Relaxed structures from a DFT study of these cases:
- a 2-atom Ag cluster on θ-TaN(0001), with a full layer of NH in the places of the next N
- a single Ag adatom on θ-TaN(0001), with a full layer of NH in the places of the next N
- a 3-atom Ag cluster on θ-TaN(0001), with a full layer of NH in the places of the next N
- a 4-atom Ag cluster on θ-TaN(0001), with a full layer of NH in the places of the next N
- a 5-atom Ag cluster on θ-TaN(0001), with a full layer of NH in the places of the next N
- a 6-atom Ag cluster on θ-TaN(0001), with a full layer of NH in the places of the next N

They can include metastable forms and reference structures, such as a clean host or a free molecule. Learned potentials proposed many of the starting structures, and made any amorphous part.

A slab (Ag5H12N48Ta48), relaxed in r2SCAN+rVV10 with the first 36 atoms held:
113
Lattice="10.1499 0 0 -5.0749 8.79 0 0 0 29.4" pbc="T T F"
Ta 0 0 2
Ta 5.075 0 2
Ta 2.537 1.465 2
Ta 7.612 1.465 2
Ta 0 2.93 2
Ta 5.075 2.93 2
Ta -2.538 4.395 2
Ta 2.537 4.395 2
Ta 0 5.86 2
Ta 5.075 5.86 2
Ta -2.538 7.325 2
Ta 2.537 7.325 2
N 3.383 0 3.44
N 8.458 0 3.44
N 0.846 1.465 3.44
N 5.921 1.465 3.44
N -1.692 2.93 3.44
N 3.383 2.93 3.44
N 0.846 4.395 3.44
N 5.921 4.395 3.44
N -1.692 5.86 3.44
N 3.383 5.86 3.44
N -4.229 7.325 3.44
N 0.846 7.325 3.44
Ta 0 0 4.88
Ta 5.075 0 4.88
Ta 2.537 1.465 4.88
Ta 7.612 1.465 4.88
Ta 0 2.93 4.88
Ta 5.075 2.93 4.88
Ta -2.538 4.395 4.88
Ta 2.537 4.395 4.88
Ta 0 5.86 4.88
Ta 5.075 5.86 4.88
Ta -2.538 7.325 4.88
Ta 2.537 7.325 4.88
N 3.383 0 6.313
N 8.457 0 6.316
N 0.845 1.465 6.314
N 5.921 1.465 6.314
N -1.692 2.93 6.315
N 3.383 2.931 6.315
N 0.846 4.395 6.315
N 5.921 4.395 6.315
N -1.692 5.859 6.315
N 3.383 5.86 6.315
N 0.846 7.325 6.314
N 5.92 7.325 6.314
Ta -0.001 0 7.769
Ta 5.075 0 7.768
Ta 2.537 1.465 7.767
Ta 7.612 1.465 7.771
Ta 0 2.931 7.77
Ta 5.075 2.93 7.769
Ta -2.538 4.394 7.77
Ta 2.537 4.396 7.77
Ta 0 5.86 7.769
Ta 5.075 5.859 7.77
Ta -2.538 7.325 7.767
Ta 2.538 7.324 7.771
N 3.389 0 9.168
N 8.458 0 9.174
N 0.843 1.47 9.17
N 5.918 1.46 9.171
N -1.686 2.931 9.176
N 3.383 2.929 9.169
N 0.844 4.391 9.174
N 5.919 4.399 9.174
N -1.692 5.861 9.169
N 3.389 5.859 9.176
N 0.843 7.33 9.171
N 5.918 7.32 9.17
Ta 5.074 0 10.634
Ta 10.135 0 10.639
Ta 2.542 1.48 10.631
Ta 7.62 1.454 10.643
Ta 0.003 2.934 10.644
Ta 5.06 2.928 10.64
Ta -2.529 4.408 10.641
Ta 2.546 4.382 10.641
Ta -0.015 5.862 10.64
Ta 5.078 5.856 10.644
Ta -2.533 7.311 10.631
Ta 2.545 7.336 10.643
N 3.369 0 11.844
N 8.456 0 11.869
N 0.845 1.453 11.856
N 5.925 1.471 11.864
N 3.386 2.93 11.859
N 8.447 2.928 11.87
N 0.851 4.406 11.869
N 5.926 4.384 11.869
N -1.689 5.86 11.859
N 3.372 5.862 11.87
N -4.23 7.337 11.856
N 0.85 7.319 11.865
H 3.376 0 12.865
H 8.474 0 12.882
H 0.859 1.431 12.879
H 5.923 1.45 12.884
H 3.369 2.893 12.877
H 8.436 2.925 12.884
H 0.845 4.427 12.886
H 5.92 4.363 12.886
H -1.707 5.897 12.877
H 3.361 5.866 12.884
H 0.848 7.341 12.884
H -4.215 7.358 12.879
Ag 4.219 1.341 14.938
Ag 1.851 2.649 14.928
Ag -3.238 6.141 14.93
Ag -0.863 7.436 14.938
Ag 1.839 0 15.022

A slab (Ag5H12N48Ta48), relaxed in RPBE with the first 36 atoms held:
113
Lattice="10.1499 0 0 -5.0749 8.79 0 0 0 29.4" pbc="T T F"
Ta 0 0 2
Ta 5.075 0 2
Ta 2.537 1.465 2
Ta 7.612 1.465 2
Ta 0 2.93 2
Ta 5.075 2.93 2
Ta -2.538 4.395 2
Ta 2.537 4.395 2
Ta 0 5.86 2
Ta 5.075 5.86 2
Ta -2.538 7.325 2
Ta 2.537 7.325 2
N 3.383 0 3.44
N 8.458 0 3.44
N 0.846 1.465 3.44
N 5.921 1.465 3.44
N -1.692 2.93 3.44
N 3.383 2.93 3.44
N 0.846 4.395 3.44
N 5.921 4.395 3.44
N -1.692 5.86 3.44
N 3.383 5.86 3.44
N -4.229 7.325 3.44
N 0.846 7.325 3.44
Ta 0 0 4.88
Ta 5.075 0 4.88
Ta 2.537 1.465 4.88
Ta 7.612 1.465 4.88
Ta 0 2.93 4.88
Ta 5.075 2.93 4.88
Ta -2.538 4.395 4.88
Ta 2.537 4.395 4.88
Ta 0 5.86 4.88
Ta 5.075 5.86 4.88
Ta -2.538 7.325 4.88
Ta 2.537 7.325 4.88
N 3.383 0 6.335
N 8.458 0 6.335
N 0.845 1.465 6.335
N 5.921 1.465 6.335
N -1.692 2.93 6.336
N 3.383 2.93 6.335
N 0.846 4.395 6.336
N 5.921 4.395 6.336
N -1.692 5.86 6.335
N 3.383 5.86 6.336
N -4.23 7.325 6.335
N 0.846 7.325 6.335
Ta 0 0 7.814
Ta 5.075 0 7.813
Ta 2.537 1.465 7.813
Ta 7.612 1.465 7.815
Ta 0 2.93 7.814
Ta 5.075 2.93 7.814
Ta -2.537 4.395 7.814
Ta 2.538 4.395 7.814
Ta 0 5.86 7.814
Ta 5.075 5.86 7.814
Ta -2.538 7.325 7.813
Ta 2.537 7.325 7.815
N 3.384 0 9.238
N 8.458 0 9.241
N 0.846 1.464 9.239
N 5.92 1.465 9.239
N -1.691 2.93 9.24
N 3.383 2.929 9.24
N 0.846 4.395 9.24
N 5.921 4.395 9.24
N -1.692 5.861 9.24
N 3.384 5.86 9.24
N -4.229 7.326 9.239
N 0.845 7.325 9.239
Ta 0.001 0 10.728
Ta 5.074 0 10.723
Ta 2.537 1.464 10.723
Ta 7.612 1.466 10.727
Ta 0.002 2.931 10.726
Ta 5.075 2.93 10.726
Ta -2.537 4.395 10.726
Ta 2.538 4.395 10.726
Ta 0 5.86 10.726
Ta 5.077 5.859 10.726
Ta -2.538 7.326 10.723
Ta 2.537 7.324 10.727
N 3.384 0 11.976
N 8.457 0 11.981
N 0.844 1.466 11.979
N 5.92 1.463 11.979
N -1.691 2.93 11.98
N 3.384 2.929 11.978
N 0.845 4.394 11.98
N 5.92 4.395 11.981
N -1.691 5.861 11.978
N 3.384 5.86 11.98
N 0.845 7.327 11.98
N 5.919 7.324 11.979
H 3.397 0 12.995
H 8.463 0 12.999
H 5.906 1.444 12.998
H 0.855 1.467 12.999
H -1.686 2.925 12.998
H 3.372 2.908 12.996
H 0.842 4.388 12.999
H 5.916 4.402 12.999
H -1.703 5.882 12.997
H 3.389 5.864 12.998
H -4.22 7.324 12.999
H 0.831 7.345 12.999
Ag 1.711 0.021 15.981
Ag 4.173 1.398 15.976
Ag -0.919 7.408 15.979
Ag 1.722 2.744 16.058
Ag -3.387 6.087 16.059

A slab (Ag5H12N48Ta48, net moment 2 μB), relaxed in r2SCAN+rVV10 with the first 36 atoms held:
113
Lattice="10.1499 0 0 -5.0749 8.79 0 0 0 29.4" pbc="T T F"
Ta 0 0 2
Ta 5.075 0 2
Ta 2.537 1.465 2
Ta 7.612 1.465 2
Ta 0 2.93 2
Ta 5.075 2.93 2
Ta -2.538 4.395 2
Ta 2.537 4.395 2
Ta 0 5.86 2
Ta 5.075 5.86 2
Ta -2.538 7.325 2
Ta 2.537 7.325 2
N 3.383 0 3.44
N 8.458 0 3.44
N 0.846 1.465 3.44
N 5.921 1.465 3.44
N -1.692 2.93 3.44
N 3.383 2.93 3.44
N 0.846 4.395 3.44
N 5.921 4.395 3.44
N -1.692 5.86 3.44
N 3.383 5.86 3.44
N -4.229 7.325 3.44
N 0.846 7.325 3.44
Ta 0 0 4.88
Ta 5.075 0 4.88
Ta 2.537 1.465 4.88
Ta 7.612 1.465 4.88
Ta 0 2.93 4.88
Ta 5.075 2.93 4.88
Ta -2.538 4.395 4.88
Ta 2.537 4.395 4.88
Ta 0 5.86 4.88
Ta 5.075 5.86 4.88
Ta -2.538 7.325 4.88
Ta 2.537 7.325 4.88
N 3.382 0.001 6.314
N 0.846 1.467 6.316
N 5.919 1.466 6.313
N -1.688 2.93 6.313
N 3.384 2.93 6.318
N 0.845 4.393 6.316
N 5.919 4.394 6.313
N -1.691 5.861 6.315
N 3.382 5.859 6.314
N -4.229 7.326 6.314
N 0.846 7.325 6.314
N 3.384 8.789 6.314
Ta -0.001 0.001 7.769
Ta 5.072 0.002 7.767
Ta 2.538 1.468 7.773
Ta 7.613 1.467 7.764
Ta 0.002 2.93 7.776
Ta 5.078 2.93 7.777
Ta -2.537 4.393 7.764
Ta 2.539 4.393 7.772
Ta -0.001 5.859 7.769
Ta 5.073 5.859 7.767
Ta -2.539 7.326 7.768
Ta 2.535 7.324 7.767
N 3.382 0.001 9.173
N 0.843 1.477 9.189
N 5.918 1.472 9.18
N -1.683 2.93 9.172
N 3.396 2.93 9.188
N 0.844 4.385 9.188
N 5.919 4.388 9.181
N -1.693 5.863 9.166
N 3.382 5.86 9.172
N 0.839 7.327 9.171
N 5.914 7.323 9.171
N 3.382 8.787 9.166
Ta 5.064 0.002 10.627
Ta 10.126 0.006 10.636
Ta 2.553 1.482 10.639
Ta 7.62 1.462 10.611
Ta -2.53 4.397 10.613
Ta 2.555 4.378 10.636
Ta -0.024 5.855 10.636
Ta 5.064 5.858 10.627
Ta -2.54 7.311 10.64
Ta 2.534 7.339 10.64
Ta 0.001 2.93 10.687
Ta 5.085 2.93 10.694
N 0.876 1.418 11.905
N 5.96 1.401 11.902
N 3.354 2.931 11.923
N 8.384 2.931 11.896
N 0.881 4.449 11.911
N 5.959 4.46 11.903
N -1.702 5.864 11.866
N 3.368 5.872 11.865
N -4.229 7.341 11.865
N 0.846 7.311 11.865
N -1.708 8.779 11.865
N 3.374 8.787 11.864
H 6.128 1.04 12.839
H 7.853 2.89 12.775
H 6.139 4.824 12.837
H 8.472 0.006 12.878
H 1.012 1.188 12.886
H 3.018 2.928 12.884
H 1.069 4.719 12.874
H -1.679 5.858 12.879
H 3.378 5.878 12.879
H 0.845 7.291 12.879
H -4.228 7.362 12.878
H -1.703 8.773 12.879
Ag 5.254 2.939 13.726
Ag -0.298 3.023 13.723
Ag 7.562 2.969 15.25
Ag 5.098 2.921 16.316
Ag -0.106 3.028 16.307

A slab (Ag5H12N48Ta48), relaxed in RPBE with the first 36 atoms held:
113
Lattice="10.1499 0 0 -5.0749 8.79 0 0 0 29.4" pbc="T T F"
Ta 0 0 2
Ta 5.075 0 2
Ta 2.537 1.465 2
Ta 7.612 1.465 2
Ta 0 2.93 2
Ta 5.075 2.93 2
Ta -2.538 4.395 2
Ta 2.537 4.395 2
Ta 0 5.86 2
Ta 5.075 5.86 2
Ta -2.538 7.325 2
Ta 2.537 7.325 2
N 3.383 0 3.44
N 8.458 0 3.44
N 0.846 1.465 3.44
N 5.921 1.465 3.44
N -1.692 2.93 3.44
N 3.383 2.93 3.44
N 0.846 4.395 3.44
N 5.921 4.395 3.44
N -1.692 5.86 3.44
N 3.383 5.86 3.44
N -4.229 7.325 3.44
N 0.846 7.325 3.44
Ta 0 0 4.88
Ta 5.075 0 4.88
Ta 2.537 1.465 4.88
Ta 7.612 1.465 4.88
Ta 0 2.93 4.88
Ta 5.075 2.93 4.88
Ta -2.538 4.395 4.88
Ta 2.537 4.395 4.88
Ta 0 5.86 4.88
Ta 5.075 5.86 4.88
Ta -2.538 7.325 4.88
Ta 2.537 7.325 4.88
N 3.382 0.001 6.335
N 8.458 0 6.334
N 0.846 1.467 6.337
N 5.92 1.467 6.336
N -1.69 2.93 6.336
N 3.385 2.93 6.338
N 0.846 4.393 6.337
N 5.92 4.393 6.336
N -1.692 5.86 6.334
N 3.382 5.859 6.335
N -4.23 7.325 6.334
N 0.845 7.325 6.334
Ta -0.001 0.002 7.812
Ta 5.073 0.002 7.811
Ta 2.538 1.467 7.818
Ta 7.613 1.467 7.811
Ta 0.002 2.93 7.824
Ta 5.076 2.93 7.825
Ta -2.537 4.394 7.811
Ta 2.538 4.393 7.818
Ta -0.001 5.858 7.813
Ta 5.073 5.858 7.811
Ta -2.539 7.326 7.81
Ta 2.536 7.324 7.81
N 3.379 -0.001 9.236
N 5.918 1.473 9.248
N -1.68 2.93 9.243
N 5.918 4.387 9.249
N -1.694 5.861 9.233
N 3.379 5.86 9.237
N 0.841 7.324 9.234
N 5.916 7.326 9.234
N 3.381 8.788 9.233
N 0.844 1.476 9.255
N 3.399 2.93 9.257
N 0.845 4.386 9.254
Ta 5.064 0 10.713
Ta 10.143 0.004 10.719
Ta 2.545 1.468 10.724
Ta 7.621 1.463 10.706
Ta -2.529 4.396 10.708
Ta 2.545 4.391 10.723
Ta -0.007 5.856 10.719
Ta 5.064 5.86 10.713
Ta -2.546 7.325 10.723
Ta 2.53 7.325 10.723
Ta 0.003 2.93 10.792
Ta 5.085 2.93 10.793
N 0.868 1.425 12.017
N 5.958 1.406 12.014
N 3.351 2.93 12.028
N 8.398 2.931 12.022
N 0.871 4.438 12.023
N 5.958 4.455 12.016
N -1.699 5.871 11.974
N 3.38 5.87 11.977
N 0.842 7.324 11.976
N 5.917 7.327 11.976
N -1.695 8.78 11.977
N 3.377 8.781 11.973
H 7.894 2.901 12.922
H 6.105 1.073 12.97
H 0.988 1.223 13.01
H 3.068 2.928 13.011
H 1.031 4.672 13.005
H 6.114 4.789 12.969
H -1.685 5.865 12.993
H 3.401 5.883 12.995
H 0.834 7.319 12.995
H 5.91 7.334 12.995
H -1.678 8.768 12.995
H 3.39 8.787 12.992
Ag 5.253 2.937 14.048
Ag -0.342 3.01 14.052
Ag 7.539 2.952 15.736
Ag 4.95 2.906 16.709
Ag -0.005 3.009 16.703

A slab (Ag6H12N48Ta48), relaxed in PBEsol with the first 36 atoms held:
114
Lattice="10.1499 0 0 -5.0749 8.79 0 0 0 29.4" pbc="T T F"
Ta 0 0 2
Ta 5.075 0 2
Ta 2.537 1.465 2
Ta 7.612 1.465 2
Ta 0 2.93 2
Ta 5.075 2.93 2
Ta -2.538 4.395 2
Ta 2.537 4.395 2
Ta 0 5.86 2
Ta 5.075 5.86 2
Ta -2.538 7.325 2
Ta 2.537 7.325 2
N 3.383 0 3.44
N 8.458 0 3.44
N 0.846 1.465 3.44
N 5.921 1.465 3.44
N -1.692 2.93 3.44
N 3.383 2.93 3.44
N 0.846 4.395 3.44
N 5.921 4.395 3.44
N -1.692 5.86 3.44
N 3.383 5.86 3.44
N -4.229 7.325 3.44
N 0.846 7.325 3.44
Ta 0 0 4.88
Ta 5.075 0 4.88
Ta 2.537 1.465 4.88
Ta 7.612 1.465 4.88
Ta 0 2.93 4.88
Ta 5.075 2.93 4.88
Ta -2.538 4.395 4.88
Ta 2.537 4.395 4.88
Ta 0 5.86 4.88
Ta 5.075 5.86 4.88
Ta -2.538 7.325 4.88
Ta 2.537 7.325 4.88
N 3.383 0 6.307
N 0.845 1.464 6.308
N 5.92 1.466 6.307
N -1.692 2.93 6.307
N 3.382 2.932 6.308
N 0.846 4.395 6.309
N 5.92 4.397 6.308
N -1.691 5.86 6.308
N 3.383 5.861 6.311
N -4.229 7.324 6.309
N 0.848 7.324 6.31
N 3.382 8.788 6.309
Ta 5.077 0 7.755
Ta 2.537 1.466 7.756
Ta 7.611 1.463 7.755
Ta -0.001 2.928 7.757
Ta 5.073 2.934 7.756
Ta -2.538 4.396 7.756
Ta 2.537 4.398 7.762
Ta 0.003 5.86 7.758
Ta 5.073 5.862 7.762
Ta -2.535 7.325 7.757
Ta 2.538 7.324 7.768
Ta 5.074 8.787 7.758
N 5.917 1.472 9.149
N 3.385 0.002 9.152
N 0.845 1.462 9.154
N 3.38 2.932 9.156
N 8.456 2.929 9.152
N 0.844 4.389 9.158
N 5.92 4.399 9.156
N -1.689 5.859 9.154
N 3.38 5.865 9.175
N -4.223 7.324 9.158
N 0.852 7.324 9.165
N 3.38 8.784 9.165
Ta 5.081 0.011 10.599
Ta 2.537 1.466 10.611
Ta 7.6 1.465 10.6
Ta -0.007 2.921 10.617
Ta 5.068 2.942 10.613
Ta -2.538 4.396 10.61
Ta 2.529 4.396 10.622
Ta 0.006 5.849 10.608
Ta 5.078 5.868 10.621
Ta -2.526 7.326 10.617
Ta -5.068 8.78 10.607
Ta 2.537 7.325 10.663
N 3.387 0.001 11.835
N 8.488 0.051 11.848
N 0.847 1.463 11.84
N 5.914 1.475 11.829
N 3.386 2.925 11.845
N 8.454 2.927 11.834
N 0.838 4.384 11.844
N 5.923 4.39 11.845
N -1.692 5.857 11.841
N -4.217 7.326 11.844
N 3.402 5.828 11.894
N 0.787 7.324 11.85
H 8.586 0.317 12.844
H 0.501 7.374 12.844
H 3.426 0.042 12.864
H 0.861 1.467 12.863
H 5.917 1.457 12.859
H 3.423 2.858 12.87
H 8.402 2.916 12.864
H 5.964 4.329 12.869
H 0.823 4.385 12.865
H 3.548 5.574 12.879
H -1.706 5.838 12.863
H -4.215 7.338 12.865
Ag 2.481 7.41 13.862
Ag 3.247 1.148 15.144
Ag 7.853 0.917 15.184
Ag 5.55 2.405 15.206
Ag 7.893 3.586 15.229
Ag 0.391 8.454 15.152

A slab (Ag6H12N48Ta48), relaxed in PBEsol with the first 36 atoms held:
114
Lattice="10.1499 0 0 -5.0749 8.79 0 0 0 29.4" pbc="T T F"
Ta 0 0 2
Ta 5.075 0 2
Ta 2.537 1.465 2
Ta 7.612 1.465 2
Ta 0 2.93 2
Ta 5.075 2.93 2
Ta -2.538 4.395 2
Ta 2.537 4.395 2
Ta 0 5.86 2
Ta 5.075 5.86 2
Ta -2.538 7.325 2
Ta 2.537 7.325 2
N 3.383 0 3.44
N 8.458 0 3.44
N 0.846 1.465 3.44
N 5.921 1.465 3.44
N -1.692 2.93 3.44
N 3.383 2.93 3.44
N 0.846 4.395 3.44
N 5.921 4.395 3.44
N -1.692 5.86 3.44
N 3.383 5.86 3.44
N -4.229 7.325 3.44
N 0.846 7.325 3.44
Ta 0 0 4.88
Ta 5.075 0 4.88
Ta 2.537 1.465 4.88
Ta 7.612 1.465 4.88
Ta 0 2.93 4.88
Ta 5.075 2.93 4.88
Ta -2.538 4.395 4.88
Ta 2.537 4.395 4.88
Ta 0 5.86 4.88
Ta 5.075 5.86 4.88
Ta -2.538 7.325 4.88
Ta 2.537 7.325 4.88
N 3.383 0 6.307
N 0.845 1.464 6.308
N 5.92 1.466 6.307
N -1.692 2.93 6.307
N 3.382 2.932 6.308
N 0.846 4.395 6.309
N 5.92 4.397 6.308
N -1.691 5.86 6.308
N 3.382 5.861 6.311
N -4.229 7.324 6.309
N 0.848 7.324 6.309
N 3.382 8.788 6.309
Ta 5.077 0 7.755
Ta 2.537 1.466 7.756
Ta 7.611 1.463 7.755
Ta -0.001 2.928 7.757
Ta 5.073 2.934 7.756
Ta -2.538 4.396 7.756
Ta 2.537 4.398 7.762
Ta 0.003 5.86 7.758
Ta 5.073 5.862 7.762
Ta -2.535 7.325 7.757
Ta 2.538 7.324 7.768
Ta 5.074 8.787 7.758
N 5.917 1.471 9.149
N 3.385 0.001 9.152
N 0.845 1.462 9.154
N 3.38 2.932 9.156
N 8.456 2.929 9.152
N 0.844 4.389 9.158
N 5.92 4.399 9.156
N -1.689 5.859 9.154
N 3.38 5.866 9.175
N -4.223 7.324 9.158
N 0.852 7.324 9.165
N 3.381 8.784 9.165
Ta 5.08 0.011 10.6
Ta 2.537 1.466 10.61
Ta 7.6 1.465 10.6
Ta -0.007 2.921 10.617
Ta 5.068 2.942 10.613
Ta -2.538 4.396 10.61
Ta 2.529 4.397 10.622
Ta 0.005 5.849 10.607
Ta 5.078 5.868 10.622
Ta -2.526 7.326 10.617
Ta -5.068 8.78 10.607
Ta 2.537 7.326 10.663
N 3.387 0.001 11.834
N 0.848 1.463 11.841
N 5.914 1.475 11.829
N 3.385 2.925 11.845
N 8.454 2.926 11.835
N 0.838 4.384 11.844
N 5.923 4.389 11.845
N -1.692 5.857 11.841
N -4.217 7.326 11.844
N 0.786 7.324 11.85
N 8.488 0.051 11.85
N 3.401 5.829 11.892
H 8.592 0.326 12.843
H 0.497 7.369 12.843
H 3.422 0.041 12.864
H 0.868 1.465 12.863
H 5.924 1.458 12.859
H 3.417 2.857 12.87
H 8.398 2.914 12.864
H 5.96 4.324 12.87
H 0.823 4.386 12.865
H 3.537 5.589 12.882
H -1.705 5.842 12.863
H -4.213 7.338 12.865
Ag 2.467 7.45 13.869
Ag 3.124 0.983 15.182
Ag 7.735 0.988 15.156
Ag 5.36 2.356 15.193
Ag 7.639 3.656 15.158
Ag 0.34 8.404 15.165

A slab (Ag6H12N48Ta48), relaxed in PBEsol with the first 36 atoms held:
114
Lattice="10.1499 0 0 -5.0749 8.79 0 0 0 29.4" pbc="T T F"
Ta 0 0 2
Ta 5.075 0 2
Ta 2.537 1.465 2
Ta 7.612 1.465 2
Ta 0 2.93 2
Ta 5.075 2.93 2
Ta -2.538 4.395 2
Ta 2.537 4.395 2
Ta 0 5.86 2
Ta 5.075 5.86 2
Ta -2.538 7.325 2
Ta 2.537 7.325 2
N 3.383 0 3.44
N 8.458 0 3.44
N 0.846 1.465 3.44
N 5.921 1.465 3.44
N -1.692 2.93 3.44
N 3.383 2.93 3.44
N 0.846 4.395 3.44
N 5.921 4.395 3.44
N -1.692 5.86 3.44
N 3.383 5.86 3.44
N -4.229 7.325 3.44
N 0.846 7.325 3.44
Ta 0 0 4.88
Ta 5.075 0 4.88
Ta 2.537 1.465 4.88
Ta 7.612 1.465 4.88
Ta 0 2.93 4.88
Ta 5.075 2.93 4.88
Ta -2.538 4.395 4.88
Ta 2.537 4.395 4.88
Ta 0 5.86 4.88
Ta 5.075 5.86 4.88
Ta -2.538 7.325 4.88
Ta 2.537 7.325 4.88
N 3.384 0 6.308
N 0.846 1.465 6.307
N 5.919 1.466 6.308
N -1.692 2.93 6.307
N 3.382 2.931 6.308
N 0.846 4.395 6.309
N 5.92 4.396 6.308
N -1.69 5.86 6.308
N 3.382 5.861 6.311
N -4.228 7.324 6.308
N 0.847 7.325 6.311
N 3.382 8.787 6.309
Ta 5.077 0 7.759
Ta 2.537 1.465 7.755
Ta 7.61 1.463 7.755
Ta -0.001 2.928 7.755
Ta 5.072 2.933 7.757
Ta -2.537 4.395 7.755
Ta 2.536 4.398 7.76
Ta 0.003 5.86 7.76
Ta 5.074 5.862 7.759
Ta -2.534 7.325 7.757
Ta 2.537 7.324 7.768
Ta 5.074 8.787 7.755
N 0.845 1.462 9.149
N 8.456 2.928 9.149
N 3.386 0.001 9.155
N 5.916 1.471 9.153
N 3.38 2.933 9.156
N 0.843 4.39 9.158
N 5.92 4.398 9.155
N -1.688 5.859 9.156
N 3.381 5.866 9.171
N -4.222 7.324 9.153
N 0.852 7.326 9.171
N 3.379 8.783 9.163
Ta 5.08 0.011 10.613
Ta 2.537 1.465 10.609
Ta 7.599 1.464 10.599
Ta -0.007 2.918 10.614
Ta 5.067 2.942 10.617
Ta -2.538 4.395 10.608
Ta 2.526 4.397 10.615
Ta 0.007 5.852 10.616
Ta 5.082 5.87 10.613
Ta -2.523 7.325 10.617
Ta -5.069 8.778 10.599
Ta 2.537 7.325 10.662
N 3.381 0.003 11.844
N 8.488 0.052 11.834
N 0.848 1.463 11.83
N 5.915 1.477 11.837
N 3.38 2.926 11.843
N 8.454 2.931 11.83
N 0.837 4.38 11.843
N 5.924 4.394 11.844
N -1.694 5.855 11.843
N -4.216 7.327 11.838
N 3.408 5.814 11.884
N 0.794 7.324 11.883
H 8.6 0.249 12.841
H 3.33 0.03 12.868
H 0.854 1.435 12.862
H 5.975 1.489 12.863
H 3.363 2.887 12.864
H 8.424 2.924 12.861
H 0.819 4.349 12.865
H 5.975 4.362 12.868
H 3.646 5.545 12.851
H -1.719 5.821 12.864
H -4.238 7.383 12.864
H 0.45 7.397 12.853
Ag 2.473 7.2 13.77
Ag 7.242 0.631 15.182
Ag 1.717 0.714 15.213
Ag -0.56 2.033 15.208
Ag 7.283 3.3 15.19
Ag 4.529 8.088 15.187

A slab (Ag6H12N48Ta48), relaxed in PBEsol with the first 36 atoms held:
114
Lattice="10.1499 0 0 -5.0749 8.79 0 0 0 29.4" pbc="T T F"
Ta 0 0 2
Ta 5.075 0 2
Ta 2.537 1.465 2
Ta 7.612 1.465 2
Ta 0 2.93 2
Ta 5.075 2.93 2
Ta -2.538 4.395 2
Ta 2.537 4.395 2
Ta 0 5.86 2
Ta 5.075 5.86 2
Ta -2.538 7.325 2
Ta 2.537 7.325 2
N 3.383 0 3.44
N 8.458 0 3.44
N 0.846 1.465 3.44
N 5.921 1.465 3.44
N -1.692 2.93 3.44
N 3.383 2.93 3.44
N 0.846 4.395 3.44
N 5.921 4.395 3.44
N -1.692 5.86 3.44
N 3.383 5.86 3.44
N -4.229 7.325 3.44
N 0.846 7.325 3.44
Ta 0 0 4.88
Ta 5.075 0 4.88
Ta 2.537 1.465 4.88
Ta 7.612 1.465 4.88
Ta 0 2.93 4.88
Ta 5.075 2.93 4.88
Ta -2.538 4.395 4.88
Ta 2.537 4.395 4.88
Ta 0 5.86 4.88
Ta 5.075 5.86 4.88
Ta -2.538 7.325 4.88
Ta 2.537 7.325 4.88
N 3.382 0.001 6.309
N 8.458 0 6.307
N 0.845 1.466 6.308
N 5.92 1.465 6.308
N -1.692 2.93 6.309
N 3.383 2.93 6.308
N 0.844 4.397 6.31
N 5.922 4.395 6.308
N -1.69 5.86 6.311
N 3.384 5.859 6.307
N -4.228 7.325 6.308
N 0.844 7.323 6.309
Ta 0.001 0.001 7.756
Ta 2.535 1.467 7.758
Ta 7.611 1.463 7.755
Ta -0.002 2.933 7.759
Ta 5.075 2.93 7.757
Ta -2.535 4.395 7.761
Ta 2.536 4.397 7.757
Ta -0.002 5.86 7.768
Ta 5.078 5.86 7.755
Ta -2.535 7.325 7.76
Ta 2.536 7.322 7.754
Ta -0.002 8.788 7.757
N 3.391 5.859 9.149
N 3.384 8.788 9.15
N 3.379 0.005 9.156
N 0.843 1.468 9.156
N 5.919 1.463 9.152
N 3.383 2.933 9.155
N 8.455 2.926 9.156
N 0.841 4.403 9.169
N 5.925 4.392 9.155
N -1.689 5.86 9.172
N -4.226 7.326 9.154
N 0.842 7.318 9.164
Ta 5.063 0.001 10.604
Ta 2.531 1.476 10.619
Ta 7.608 1.455 10.609
Ta -0.01 2.932 10.615
Ta 5.075 2.929 10.615
Ta -2.531 4.386 10.619
Ta 2.542 4.406 10.604
Ta 5.09 5.858 10.609
Ta -2.532 7.335 10.615
Ta 2.544 7.314 10.599
Ta -5.073 8.788 10.611
Ta -0.004 5.861 10.662
N 3.379 0.011 11.841
N 0.842 1.464 11.843
N 5.921 1.462 11.837
N 3.385 2.935 11.842
N 8.451 2.914 11.844
N 5.917 4.393 11.846
N 3.394 5.861 11.825
N 5.917 7.325 11.843
N 0.878 7.374 11.838
N 3.386 8.788 11.829
N 0.871 4.353 11.862
N -1.744 5.861 11.901
H -2.156 5.884 12.846
H 1.024 7.556 12.844
H 3.408 0.001 12.863
H 8.436 0.011 12.86
H 0.822 1.439 12.863
H 5.955 1.435 12.864
H 8.443 2.879 12.869
H 3.404 2.958 12.864
H 1.064 4.175 12.86
H 5.861 4.403 12.873
H 3.418 5.873 12.856
H 5.845 7.317 12.866
Ag -0.146 5.828 13.817
Ag 7.412 1.255 15.144
Ag 4.793 5.381 15.123
Ag 2.114 5.431 15.164
Ag 3.593 7.727 15.185
Ag 0.858 7.82 15.274
